Relaxed point defects in Cu2CdGeSe3S (Cm)

Each is one defect in a periodic cell, named by the atoms that it adds and removes. Nearby atoms may have rearranged, and its site needn't be the most stable one. Unless it was free, the lattice is the bulk crystal's, which may come from another functional.

One S vacancy (Cd6Cu12Ge6S5Se18, charge -2), relaxed in r2SCAN:
47
Lattice="3.9723 -8.0732 -5.4696 4.0811 -8.0732 5.4622 -8.0533 -8.0732 0.0073" pbc="T T T"
S -0.195 -12.097 -4.199
Cd -3.034 -16.102 -3.876
Ge -1.992 -12.169 -2.777
Ge 2.318 -8.103 -2.815
Cd 1.989 -4.144 -2.778
Cd 1.95 -12.049 -2.74
Se -2.051 -18.142 -1.493
Se -2.074 -14.154 -1.488
Se -5.914 -9.96 -1.383
Se 2.015 -18.044 -1.283
Se 2.04 -14.269 -1.297
Se -2.011 -10.273 -1.282
Se -2.024 -5.921 -1.255
Se 6.085 -13.996 -1.25
Se 1.957 -9.945 -1.193
Se 1.972 -6.221 -1.209
Cu 0.149 -22.29 -0.136
Cu -0.106 -18.075 -0.073
Cu -0.09 -14.31 -0.127
Cu 4.088 -10.247 -0.052
Cu 0.14 -1.927 -0.131
Cu -3.976 -13.98 -0.026
Cu 4.044 -18.244 0.058
Cu 4.048 -14.048 0.07
Cu -3.966 -10.124 0.119
Cu -0.04 -10 0.117
Cu -0.031 -6.123 0.097
Cu -3.983 -6.002 0.15
Se 0.2 -20.227 1.148
Se -3.786 -16.152 1.156
S -0.068 -16.159 1.191
Se 0.245 -12.182 1.161
S -4.159 -12.095 1.245
Se 0.213 -3.955 1.228
Se 4.279 -16.151 1.253
S 3.927 -12.101 1.258
S -0.134 -8.061 1.277
Se -3.965 -8.076 1.375
Ge -1.868 -16.154 2.589
Cd 2.074 -16.16 2.65
Cd -1.98 -12.073 2.589
Cd 2.055 -8.057 2.621
Ge -5.926 -12.061 2.719
Ge 2.129 -12.117 2.69
Ge -1.967 -8.082 2.669
Se -1.824 -14.27 4.065
Se 2.115 -10.196 4.211

One S vacancy (Cd6Cu12Ge6S5Se18, charge -1, atomic moments summing to 0.7 μB), relaxed in r2SCAN:
47
Lattice="3.9723 -8.0732 -5.4696 4.0811 -8.0732 5.4622 -8.0533 -8.0732 0.0073" pbc="T T T"
S -0.199 -12.092 -4.201
Cd -2.987 -16.119 -3.709
Ge -1.991 -12.16 -2.776
Ge 2.323 -8.082 -2.849
Cd 1.939 -12.058 -2.736
Cd 1.953 -4.106 -2.745
Se -2.054 -18.128 -1.517
Se -2.067 -14.162 -1.504
Se 2.01 -18.033 -1.268
Se 2.036 -14.28 -1.289
Se 6.081 -13.976 -1.261
Se -1.996 -10.261 -1.299
Se -5.94 -9.933 -1.315
Se -2.019 -5.936 -1.287
Se 1.979 -9.915 -1.241
Se 1.99 -6.235 -1.243
Cu 0.147 -22.163 -0.119
Cu -0.113 -18.047 -0.088
Cu -0.084 -14.286 -0.12
Cu 4.085 -10.24 -0.068
Cu 0.117 -2.086 -0.126
Cu -3.968 -13.993 -0.045
Cu 4.035 -18.248 0.058
Cu 4.04 -14.032 0.058
Cu -3.94 -10.134 0.106
Cu -0.027 -9.994 0.103
Cu -0.028 -6.17 0.064
Cu -3.953 -5.989 0.15
Se 0.173 -20.167 1.192
Se -3.794 -16.156 1.153
S -0.1 -16.145 1.2
Se 4.335 -16.141 1.204
Se 0.222 -12.167 1.164
S -4.144 -12.104 1.232
S 3.922 -12.091 1.247
Se 0.213 -4.036 1.239
Se -3.947 -8.075 1.346
S -0.145 -8.073 1.295
Ge -1.894 -16.153 2.609
Cd 2.093 -16.171 2.6
Cd -1.993 -12.091 2.631
Cd 2.056 -8.058 2.637
Ge -5.907 -12.061 2.702
Ge 2.122 -12.134 2.665
Ge -1.971 -8.087 2.68
Se -1.834 -14.29 4.128
Se 2.09 -10.231 4.187

One Se vacancy (Cd6Cu12Ge6S6Se17, charge -2), loosely relaxed in r2SCAN:
47
Lattice="3.9723 -8.0732 -5.4696 4.0811 -8.0732 5.4622 -8.0533 -8.0732 0.0073" pbc="T T T"
S -0.186 -12.165 -4.191
S 3.776 -8.015 -4.21
Cd -2.048 -16.226 -2.975
Ge -2.008 -12.135 -2.833
Cd 2.013 -12.115 -2.797
Ge 2.022 -7.647 -2.682
Cd 1.947 -4.756 -2.526
Se 2.125 -9.845 -1.476
Se -2.043 -14.046 -1.37
Se -2.004 -10.249 -1.352
Se -6.119 -10.13 -1.428
Se -2.107 -5.874 -1.409
Se -2.028 -18.332 -1.323
Se 1.989 -14.256 -1.332
Se 5.983 -14.003 -1.34
Se 1.906 -18.207 -1.079
Cu 0.112 -9.936 -0.177
Cu -4.089 -10.132 -0.124
Cu -0.026 -1.753 -0.061
Cu -0.033 -22.318 -0.022
Cu 4 -18.315 0.05
Cu -0.026 -14.21 -0.034
Cu 3.945 -13.993 0.044
Cu 3.988 -10.261 -0.004
Cu -0.254 -5.864 0.033
Cu -0.092 -18.127 0.145
Cu -4.065 -5.998 0.052
Cu -3.624 -13.949 0.364
S 0.238 -7.864 0.718
Se -3.79 -16.172 1.149
Se 0.157 -12.015 1.109
Se 0.244 -3.888 1.094
S -0.153 -16.12 1.216
Se 4.285 -16.136 1.16
S -4.146 -12.017 1.207
Se -3.788 -8.109 1.154
Se 0.067 -20.252 1.296
S 3.942 -12.095 1.328
Cd 2.057 -16.173 2.532
Cd 1.958 -8.055 2.504
Ge 2.055 -12.052 2.59
Ge -1.643 -8.226 2.597
Ge -1.914 -16.23 2.667
Ge -5.938 -12.125 2.652
Cd -1.992 -12.083 2.706
Se -1.991 -14.33 4.129
Se 2.002 -10.189 4.116

One Ge vacancy (Cd6Cu12Ge5S6Se18, charge -4), loosely relaxed in r2SCAN:
47
Lattice="3.9723 -8.0732 -5.4696 4.0811 -8.0732 5.4622 -8.0533 -8.0732 0.0073" pbc="T T T"
S 3.854 -8.06 -4.265
S -0.168 -12.132 -4.218
Cd -1.913 -16.136 -3.01
Ge -1.964 -12.134 -2.817
Ge 2.059 -8.092 -2.837
Cd 1.967 -12.34 -2.691
Se 2.03 -17.85 -1.352
Se 2.057 -14.458 -1.355
Se 2.024 -9.997 -1.388
Se -1.994 -18.289 -1.333
Se -2.005 -14.007 -1.307
Se 6.022 -13.983 -1.339
Se -1.996 -10.256 -1.316
Se -6.05 -9.957 -1.333
Se 2.014 -6.217 -1.33
Se -2.06 -5.911 -1.294
Cu 0.118 -14.224 -0.052
Cu 0.005 -22.317 -0.049
Cu 3.912 -18.314 -0.019
Cu 0.091 -18.049 -0.045
Cu -4.017 -13.994 0.013
Cu 3.932 -13.954 -0.038
Cu 4.033 -10.181 -0.034
Cu 0.065 -9.947 0.037
Cu -0.021 -6.218 0.039
Cu -0.012 -1.921 -0.003
Cu -4.018 -10.097 0.052
Cu -4.09 -6.037 0.079
Se 4.259 -16.13 1.137
Se 0.202 -20.2 1.164
Se -3.853 -16.143 1.194
S -0.138 -16.135 1.194
S -4.16 -12.071 1.22
Se 0.184 -12.105 1.179
S 3.9 -12.061 1.243
Se -3.704 -8.07 1.215
S -0.217 -8.088 1.211
Se 0.201 -4.049 1.158
Cd 1.821 -8.09 2.513
Cd 2.026 -16.152 2.61
Ge -1.92 -16.144 2.629
Ge -5.948 -12.102 2.641
Cd 6.056 -12.132 2.621
Ge 2.079 -12.108 2.652
Cd -2.01 -11.887 2.766
Se -1.967 -14.235 4.068
Se 2.046 -10.235 4.163

One Ge vacancy (Cd6Cu12Ge5S6Se18, charge -3, atomic moments summing to 0.8 μB), relaxed in r2SCAN:
47
Lattice="3.9723 -8.0732 -5.4696 4.0811 -8.0732 5.4622 -8.0533 -8.0732 0.0073" pbc="T T T"
S 3.857 -8.068 -4.262
S -0.177 -12.125 -4.229
Cd -1.923 -16.138 -2.989
Ge -1.963 -12.128 -2.812
Ge 2.067 -8.098 -2.834
Cd 1.967 -12.33 -2.739
Se 2.025 -17.817 -1.359
Se 2.031 -10.006 -1.383
Se -1.987 -18.295 -1.328
Se 2.049 -14.444 -1.339
Se -2.008 -14.006 -1.31
Se 6.022 -13.993 -1.349
Se -2.003 -10.251 -1.312
Se -6.052 -9.955 -1.326
Se 2.022 -6.227 -1.325
Se -2.061 -5.917 -1.295
Cu -0.01 -22.323 -0.042
Cu 3.903 -18.316 -0.039
Cu 0.103 -18.041 -0.037
Cu 0.117 -14.213 -0.045
Cu -4.013 -13.988 0.02
Cu 3.952 -13.97 -0.035
Cu 4.038 -10.179 -0.027
Cu 0.066 -9.935 0.033
Cu -0.02 -6.235 0.031
Cu -0.017 -1.925 -0.007
Cu -4.035 -10.094 0.053
Cu -4.108 -6.037 0.075
Se 4.267 -16.149 1.143
Se 0.21 -4.061 1.148
Se 0.213 -20.196 1.161
Se -3.846 -16.143 1.197
S -0.142 -16.132 1.208
S -4.151 -12.063 1.232
Se 0.186 -12.098 1.166
S 3.899 -12.076 1.228
Se -3.72 -8.056 1.213
S -0.226 -8.087 1.225
Cd 1.83 -8.098 2.501
Cd 2.031 -16.154 2.61
Ge -1.923 -16.137 2.638
Ge -5.948 -12.101 2.643
Cd 6.062 -12.14 2.621
Ge 2.084 -12.121 2.651
Cd -1.999 -11.88 2.77
Se -1.982 -14.225 4.076
Se 2.047 -10.243 4.149

One interstitial S atom (Cd6Cu12Ge6S7Se18, charge -2), loosely relaxed in r2SCAN:
49
Lattice="3.9723 -8.0732 -5.4696 4.0811 -8.0732 5.4622 -8.0533 -8.0732 0.0073" pbc="T T T"
S -0.347 -12.103 -4.248
S 3.919 -7.979 -4.134
Cd 1.963 -12.051 -3.144
Ge -2.04 -12.097 -2.783
Ge 2.07 -8.078 -2.799
Cd -2.067 -16.145 -2.594
Se 2.049 -14.238 -1.499
Se 6.308 -14.133 -1.497
Se 1.86 -17.991 -1.372
Se 1.926 -10.03 -1.43
Se -6.107 -9.889 -1.447
Se -2.05 -10.202 -1.312
Se 1.998 -6.195 -1.285
Se -1.99 -5.831 -1.316
Se -2.122 -18.389 -1.2
Se -2.029 -13.888 -1.222
Cu 4.217 -14.447 -0.416
Cu 0.113 -14.217 -0.052
Cu 3.823 -10.765 -0.102
Cu -4.129 -10.08 -0.123
Cu 3.746 -18.26 0.002
Cu -4.102 -13.736 0.047
Cu -0.032 -10.022 0.017
Cu -0.037 -6.16 0.046
Cu -3.976 -5.906 0.003
Cu 0.068 -1.727 0.043
Cu 0.11 -22.271 0.067
Cu -0.087 -18.003 0.053
Se -3.425 -15.836 0.872
S 3.954 -12.718 1.037
Se 0.148 -20.147 1.202
Se 4.242 -16.225 1.192
S 0.058 -16.086 1.246
Se 0.281 -12.117 1.181
S -0.227 -8.094 1.235
Se -3.982 -8.02 1.172
Se 0.37 -4.001 1.162
S -4.111 -11.883 1.257
S 3.148 -9.833 1.855
Ge -1.827 -16.019 2.536
Cd 5.891 -12.13 2.528
Cd -1.918 -12.105 2.577
Ge 2.313 -11.845 2.585
Ge -2.053 -8.066 2.557
Cd 2.119 -16.043 2.737
Ge -5.869 -12.128 2.689
Cd 1.499 -8.477 3.168
Se -1.893 -14.232 4.138
Se 2.002 -10.575 4.811

One interstitial S atom (Cd6Cu12Ge6S7Se18, charge -1, atomic moments summing to 0.8 μB), loosely relaxed in r2SCAN:
49
Lattice="3.9723 -8.0732 -5.4696 4.0811 -8.0732 5.4622 -8.0533 -8.0732 0.0073" pbc="T T T"
S -0.297 -12.152 -4.187
S 3.893 -8.008 -4.169
Cd 1.956 -12.1 -2.953
Ge -2.032 -12.103 -2.76
Ge 2.065 -8.071 -2.81
Cd -2.066 -16.135 -2.682
Cd -1.962 -7.952 -2.696
Se 6.304 -14.101 -1.487
Se 1.898 -18.035 -1.385
Se 2.05 -14.303 -1.422
Se 1.977 -9.975 -1.373
Se -6.13 -9.934 -1.39
Se -2.027 -18.39 -1.291
Se -2.043 -10.206 -1.307
Se 1.977 -6.195 -1.309
Se -1.999 -5.76 -1.346
Se -2.003 -13.924 -1.23
Cu 4.228 -14.338 -0.34
Cu -4.12 -10.141 -0.101
Cu -0.03 -18.024 0.043
Cu 0.099 -14.245 0.002
Cu -4.101 -13.86 -0.008
Cu 3.982 -10.477 -0.012
Cu -0.021 -10.007 0.004
Cu -0.056 -6.141 0.001
Cu -3.993 -5.909 -0.027
Cu 0.139 -22.292 0.054
Cu -0.041 -1.821 0.063
Cu 3.688 -18.277 0.18
Se -3.393 -15.99 0.786
S 3.986 -12.552 1.001
Se -3.955 -8.044 1.137
Se 0.186 -20.168 1.191
Se 4.231 -16.178 1.201
Se 0.293 -12.103 1.152
S -4.132 -11.987 1.207
S -0.267 -8.071 1.186
Se 0.28 -4.012 1.159
S 0.058 -16.123 1.269
S 3.174 -9.751 1.96
Cd -1.931 -12.13 2.545
Cd 5.943 -12.129 2.537
Ge -1.82 -16.125 2.554
Ge -5.896 -12.152 2.632
Ge 2.272 -11.818 2.575
Ge -2.059 -8.089 2.568
Cd 1.422 -8.333 3.09
Se -1.898 -14.275 4.087
Se 1.866 -10.429 4.678

One interstitial Se atom (Cd6Cu12Ge6S6Se19, charge -2), loosely relaxed in r2SCAN:
49
Lattice="3.9723 -8.0732 -5.4696 4.0811 -8.0732 5.4622 -8.0533 -8.0732 0.0073" pbc="T T T"
S -0.424 -12.055 -4.266
S -4.133 -16.01 -4.119
Cd 1.954 -11.985 -3.26
Ge -2.1 -12.094 -2.797
Ge 2.078 -8.063 -2.791
Cd -2.073 -16.158 -2.604
Se 2.065 -14.197 -1.552
Se 6.352 -14.19 -1.572
Se 1.851 -17.96 -1.382
Se 1.922 -10.035 -1.444
Se -6.081 -9.888 -1.434
Se -2.045 -10.218 -1.306
Se 2.001 -6.182 -1.278
Se -1.983 -5.879 -1.307
Se -2.106 -18.388 -1.2
Se -2.028 -13.896 -1.249
Cu 4.276 -14.481 -0.447
Cu 3.806 -10.782 -0.163
Cu 3.811 -18.21 -0.128
Cu 0.132 -14.217 -0.104
Cu -4.109 -10.078 -0.102
Cu 0.08 -22.246 0.047
Cu -4.087 -13.728 0.036
Cu -0.017 -10.038 0.029
Cu -3.972 -5.866 0.025
Cu -0.081 -17.998 0.063
Cu -0.019 -6.164 0.075
Cu 0.114 -1.688 0.072
Se -3.44 -15.832 0.898
S 3.945 -12.721 0.972
Se 0.088 -20.138 1.201
Se 4.241 -16.208 1.214
S 0.052 -16.066 1.224
Se 0.267 -12.151 1.166
S -0.236 -8.11 1.235
Se -3.997 -8 1.161
Se 0.442 -3.999 1.176
S -4.069 -11.881 1.269
Se 3.147 -9.726 1.931
Cd 5.839 -12.128 2.528
Ge -2.069 -8.036 2.531
Ge -1.807 -16.014 2.559
Cd -1.896 -12.097 2.588
Ge 2.3 -11.949 2.594
Cd 2.097 -16.081 2.729
Ge -5.823 -12.143 2.709
Cd 1.262 -8.586 3.381
Se -1.886 -14.223 4.153
Se 2.081 -10.699 4.99

One interstitial Se atom (Cd6Cu12Ge6S6Se19, charge -1, atomic moments summing to 0.7 μB), relaxed in r2SCAN:
49
Lattice="3.9723 -8.0732 -5.4696 4.0811 -8.0732 5.4622 -8.0533 -8.0732 0.0073" pbc="T T T"
S -0.336 -12.079 -4.232
S 3.9 -7.989 -4.16
Cd 1.94 -12.084 -3.045
Ge -2.052 -12.089 -2.782
Ge 2.074 -8.072 -2.803
Cd -2.072 -16.133 -2.665
Cd -1.964 -7.996 -2.718
Se 2.054 -14.272 -1.467
Se 6.34 -14.119 -1.52
Se 1.858 -18.01 -1.397
Se 1.926 -10.003 -1.405
Se -6.097 -9.923 -1.402
Se -2.062 -18.37 -1.265
Se -2.036 -10.213 -1.301
Se 1.982 -6.196 -1.294
Se -1.991 -5.837 -1.33
Se -1.998 -13.909 -1.242
Cu 4.256 -14.376 -0.391
Cu 3.875 -10.666 -0.17
Cu -4.105 -10.129 -0.095
Cu 0.13 -22.283 0.049
Cu 3.754 -18.214 -0.004
Cu 0.119 -14.222 -0.032
Cu -4.091 -13.832 -0.004
Cu -0.027 -10.013 0.039
Cu -0.043 -6.16 0.047
Cu -3.978 -5.871 0.006
Cu -0.063 -18.012 0.054
Cu 0.065 -1.803 0.108
Se -3.404 -15.96 0.84
S 3.982 -12.6 0.985
Se -3.983 -8.023 1.129
Se 0.16 -20.159 1.183
Se 4.242 -16.178 1.198
S 0.06 -16.094 1.242
Se 0.281 -12.121 1.161
S -4.123 -11.962 1.224
S -0.266 -8.089 1.229
Se 0.323 -4.019 1.181
Se 3.185 -9.569 1.951
Cd -1.934 -12.122 2.547
Cd 5.922 -12.137 2.534
Ge -2.091 -8.071 2.545
Ge -1.777 -16.083 2.583
Ge 2.289 -11.934 2.583
Ge -5.877 -12.138 2.668
Cd 1.232 -8.411 3.326
Se -1.879 -14.246 4.117
Se 1.996 -10.55 4.773

One interstitial Cd atom (Cd7Cu12Ge6S6Se18, charge +2), relaxed in r2SCAN:
49
Lattice="3.9723 -8.0732 -5.4696 4.0811 -8.0732 5.4622 -8.0533 -8.0732 0.0073" pbc="T T T"
S 3.609 -8.06 -4.439
S -0.173 -12.087 -4.233
Cd -2.564 -16.16 -2.924
Cd 1.999 -12.091 -2.887
Ge -1.937 -12.091 -2.817
Ge 1.962 -8.073 -2.841
Cd -1.998 -8.08 -2.695
Cd -0.138 -16.199 -1.515
Se 2.11 -14.276 -1.36
Se 2.072 -9.947 -1.357
Se 2.101 -6.2 -1.364
Se -2.042 -18.308 -1.319
Se 2.083 -18.02 -1.345
Se -2.033 -14.016 -1.332
Se 6.004 -13.954 -1.328
Se -2.002 -10.283 -1.256
Se -1.993 -5.885 -1.257
Se -6.021 -9.935 -1.25
Cu -0.005 -22.281 -0.108
Cu 0.067 -9.994 -0.068
Cu 0.097 -6.136 -0.084
Cu 4.06 -18.262 0.031
Cu -0.028 -1.958 -0.038
Cu 0.075 -14.175 0.099
Cu -4.006 -14.009 0.064
Cu 4.045 -13.986 0.068
Cu -4.014 -10.172 0.069
Cu 4.017 -10.178 0.059
Cu -3.988 -5.955 0.084
Cu 0.016 -18.135 0.215
S 0.078 -8.056 1.089
Se 0.239 -4.042 1.128
Se 0.228 -20.251 1.198
Se -3.742 -16.131 1.171
Se 4.16 -16.133 1.165
S -4.139 -12.094 1.246
Se 0.226 -12.077 1.175
Se -3.71 -8.07 1.232
S 3.894 -12.079 1.254
S -0.082 -16.131 1.359
Ge -1.612 -8.076 2.535
Cd -1.992 -12.164 2.637
Ge -5.944 -12.129 2.618
Cd 6.041 -12.071 2.648
Cd 2.135 -8.061 2.647
Ge -1.924 -16.15 2.726
Ge 2.108 -12.124 2.666
Se 2.047 -10.243 4.121
Se -1.903 -14.284 4.2

One interstitial Cd atom (Cd7Cu12Ge6S6Se18, charge +1, atomic moments summing to 0.8 μB), relaxed in r2SCAN:
49
Lattice="3.9723 -8.0732 -5.4696 4.0811 -8.0732 5.4622 -8.0533 -8.0732 0.0073" pbc="T T T"
S 3.621 -8.059 -4.42
S -0.183 -12.111 -4.205
Cd -2.429 -16.168 -3.039
Cd 1.989 -12.144 -2.868
Ge -1.947 -12.114 -2.787
Ge 1.984 -8.073 -2.832
Cd -2.012 -8.077 -2.678
Cd 0.005 -16.169 -1.536
Se 2.099 -9.968 -1.388
Se 2.118 -6.18 -1.389
Se -2.016 -18.289 -1.324
Se 2.077 -18.075 -1.274
Se 2.115 -14.245 -1.298
Se -2.025 -14.04 -1.32
Se 5.991 -13.951 -1.313
Se -6.053 -9.953 -1.285
Se -2.012 -10.287 -1.24
Se -2.023 -5.875 -1.235
Cu -0.023 -22.275 -0.082
Cu 0.087 -10.015 -0.097
Cu 0.099 -6.097 -0.11
Cu 4.043 -10.18 0.03
Cu -0.035 -1.951 -0.033
Cu 4.043 -18.268 0.09
Cu 0.078 -14.153 0.116
Cu -3.997 -14.025 0.062
Cu 4.049 -13.986 0.11
Cu -4.051 -10.187 0.056
Cu -4.042 -5.961 0.091
Cu 0.064 -18.12 0.197
S 0.244 -8.048 0.972
Se 0.23 -4.033 1.138
Se 0.225 -20.246 1.218
Se -3.746 -16.144 1.17
Se 4.163 -16.132 1.198
S -4.166 -12.106 1.232
Se 0.189 -12.053 1.204
Se -3.908 -8.082 1.202
S 3.866 -12.06 1.259
S -0.089 -16.122 1.363
Ge -1.535 -8.092 2.437
Ge -5.953 -12.118 2.635
Cd 6.022 -12.074 2.61
Ge -1.933 -16.15 2.72
Cd -2.043 -12.129 2.656
Ge 2.08 -12.109 2.68
Cd 2.138 -8.064 2.661
Se -1.944 -14.276 4.174
Se 2.023 -10.24 4.156

One interstitial Ge atom (Cd6Cu12Ge7S6Se18, charge +2), relaxed in r2SCAN:
49
Lattice="3.9723 -8.0732 -5.4696 4.0811 -8.0732 5.4622 -8.0533 -8.0732 0.0073" pbc="T T T"
S 3.805 -8.05 -4.284
S -0.189 -12.111 -4.225
Cd -2.093 -16.148 -2.877
Cd 2.004 -12.078 -2.875
Ge -1.989 -12.112 -2.822
Ge 2.144 -8.079 -2.751
Cd -2.288 -8.09 -2.627
Se 1.919 -18.027 -1.351
Se 1.923 -14.293 -1.354
Se -2 -13.994 -1.359
Se -1.987 -18.299 -1.35
Se 6.07 -13.951 -1.332
Se -2.01 -10.298 -1.271
Se -6.072 -9.958 -1.331
Se 2.025 -9.959 -1.296
Se 2.07 -6.193 -1.311
Se -2 -5.872 -1.27
Ge 4.138 -16.134 -1.164
Cu 0.025 -22.292 0.007
Cu 4.002 -18.294 0.028
Cu -0.03 -18.046 0.045
Cu -0.041 -14.238 0.025
Cu -3.978 -13.966 0.003
Cu -4.069 -10.228 -0.03
Cu 4.063 -10.241 -0.049
Cu 0.014 -9.96 0.004
Cu 0.057 -6.17 -0.027
Cu -4.049 -5.906 -0.022
Cu 0.023 -1.898 0.038
Cu 3.987 -14.001 0.056
Se 0.221 -20.175 1.143
Se -3.712 -16.151 1.056
Se 0.213 -12.109 1.132
Se -3.887 -8.071 1.064
Se 0.225 -4.04 1.134
S -0.152 -16.133 1.238
S -4.159 -12.093 1.231
S 3.887 -12.081 1.233
S -0.162 -8.052 1.158
Se 4.137 -16.153 1.438
Cd 2.202 -8.068 2.42
Ge -2.028 -8.089 2.521
Cd -1.992 -12.163 2.592
Ge -5.949 -12.075 2.625
Ge 2.075 -12.149 2.626
Cd 6.067 -12.117 2.602
Ge -1.93 -16.159 2.655
Se -1.967 -14.288 4.138
Se 2.118 -10.26 4.127

One interstitial Ge atom (Cd6Cu12Ge7S6Se18, charge +1, atomic moments summing to 0.7 μB), loosely relaxed in r2SCAN:
49
Lattice="3.9723 -8.0732 -5.4696 4.0811 -8.0732 5.4622 -8.0533 -8.0732 0.0073" pbc="T T T"
S -0.207 -12.116 -4.251
S 3.832 -8.051 -4.271
Cd -2.077 -16.136 -2.864
Cd 1.974 -12.053 -2.906
Ge -1.996 -12.114 -2.823
Ge 2.129 -8.077 -2.757
Se 1.9 -18.109 -1.363
Se 1.896 -14.206 -1.366
Se -1.983 -18.257 -1.329
Se -2.007 -13.986 -1.347
Se 6.069 -13.95 -1.346
Se -1.988 -10.29 -1.279
Se -6.059 -9.963 -1.33
Se 2.046 -9.972 -1.298
Se 2.075 -6.184 -1.301
Se -1.997 -5.927 -1.268
Ge 4.159 -16.133 -1.149
Cu 0.01 -22.305 -0.001
Cu 3.992 -18.313 -0.008
Cu -0.046 -14.219 0.033
Cu -3.979 -13.962 0.01
Cu 3.973 -13.979 0.021
Cu -4.043 -10.19 -0.034
Cu 4.071 -10.242 -0.034
Cu 0.041 -9.982 0.006
Cu 0.059 -6.137 -0.014
Cu -4.034 -5.936 -0.008
Cu 0.018 -1.886 0.028
Cu -0.019 -18.066 0.058
Se 0.206 -20.197 1.149
Se -3.734 -16.144 1.066
Se -3.84 -8.072 1.127
S -0.15 -8.053 1.127
Se 0.221 -4.011 1.136
S -0.162 -16.133 1.22
S -4.174 -12.072 1.201
Se 0.2 -12.109 1.156
S 3.895 -12.09 1.23
Se 4.115 -16.152 1.391
Cd 2.167 -8.074 2.427
Cd -2.034 -12.2 2.571
Ge 2.083 -12.173 2.647
Cd 6.055 -12.125 2.608
Ge -5.948 -12.046 2.642
Ge -1.958 -8.088 2.595
Ge -1.936 -16.165 2.651
Cd 1.785 -16.181 2.808
Se -1.959 -14.301 4.144
Se 2.122 -10.261 4.119

S in place of one Cu atom (Cd6Cu11Ge6S7Se18, charge +1), loosely relaxed in r2SCAN:
48
Lattice="3.9723 -8.0732 -5.4696 4.0811 -8.0732 5.4622 -8.0533 -8.0732 0.0073" pbc="T T T"
S -0.169 -12.111 -4.285
S 3.799 -8.274 -4.062
Cd 1.959 -12.137 -2.869
Cd -1.838 -16.139 -2.775
Ge -1.921 -12.051 -2.837
Ge 1.906 -8.159 -2.687
Se 2.054 -18.034 -1.396
Se 1.97 -14.294 -1.352
Se 5.874 -14.018 -1.419
Se -2.058 -13.942 -1.36
Se -6.014 -9.947 -1.358
Se -2.028 -18.336 -1.33
Se -1.962 -10.218 -1.307
Se 1.966 -10.03 -1.254
Se 2.02 -6.231 -1.288
Se -2.014 -5.904 -1.322
Cu 0.024 -17.908 -0.149
Cu -4.086 -5.903 -0.117
Cu 0.019 -1.909 -0.093
Cu 4.027 -18.278 -0.015
Cu -0.05 -14.226 -0.047
Cu -4.027 -13.998 0.03
Cu 3.929 -14.009 -0.016
Cu -4.008 -10.178 -0.039
Cu 4.018 -10.236 0.004
Cu -0.018 -6.111 -0.009
Cu -0.017 -9.958 0.094
S -0.544 -22.51 0.637
Se -3.738 -16.157 1.094
Se 4.241 -16.159 1.132
Se 0.245 -12.122 1.144
Se -3.756 -8.041 1.086
Se 0.263 -19.946 1.173
S -0.086 -16.113 1.191
S -4.131 -12.072 1.19
S 3.912 -12.122 1.227
S -0.095 -8.015 1.221
Se 0.223 -3.993 1.157
Cd 2.119 -8.14 2.531
Ge -1.863 -16.138 2.607
Cd 2.038 -16.139 2.617
Cd -1.963 -12.18 2.603
Cd 6.076 -12.161 2.616
Ge -5.905 -12.097 2.596
Ge 2.118 -12.132 2.63
Ge -1.892 -8.075 2.607
Se -1.983 -14.325 4.076
Se 2.063 -10.25 4.116

S in place of one Ge atom (Cd6Cu12Ge5S7Se18, charge +1, atomic moments summing to 0.8 μB), loosely relaxed in r2SCAN:
48
Lattice="3.9723 -8.0732 -5.4696 4.0811 -8.0732 5.4622 -8.0533 -8.0732 0.0073" pbc="T T T"
S -0.177 -12.126 -4.248
S 3.821 -8.073 -4.245
Cd -2.008 -16.163 -2.939
Cd 1.976 -12.183 -2.821
Ge -1.965 -12.138 -2.828
Ge 2.062 -8.089 -2.81
Se -2.007 -18.302 -1.352
Se -2.01 -14.018 -1.352
Se 6.011 -13.989 -1.33
Se -2.029 -10.277 -1.333
Se 2.032 -9.971 -1.323
Se -6.099 -9.947 -1.321
Se 2.056 -6.205 -1.32
Se -2.033 -5.888 -1.318
Se 2.007 -17.962 -1.223
Se 2.048 -14.289 -1.166
Cu -0.029 -22.341 -0.021
Cu 4.027 -18.278 0.034
Cu -0.03 -18.074 0.037
Cu -0.019 -14.216 0.023
Cu -3.995 -14.008 0.017
Cu -4.093 -10.224 -0.04
Cu 4.045 -10.172 -0.016
Cu 0.008 -9.977 -0.034
Cu 0.031 -6.156 -0.029
Cu -4.086 -5.974 -0.01
Cu -0.043 -1.909 0.007
Cu 4.045 -13.979 0.085
Se -3.888 -8.105 0.961
Se 0.234 -20.207 1.131
S -0.102 -8.068 1.105
Se -3.808 -16.133 1.163
S -0.146 -16.134 1.248
Se 4.243 -16.146 1.194
S -4.168 -12.103 1.226
Se 0.22 -12.096 1.156
S 3.909 -12.049 1.24
Se 0.206 -4.037 1.16
Cd -1.977 -20.191 2.617
Cd -2.006 -12.032 2.622
Cd 1.992 -8.064 2.574
Cd 2.017 -16.15 2.65
Ge -1.936 -16.133 2.653
Ge -5.957 -12.117 2.653
Ge 2.114 -12.097 2.651
S -1.817 -8.052 2.746
Se -1.998 -14.234 4.119
Se 2.047 -10.22 4.128
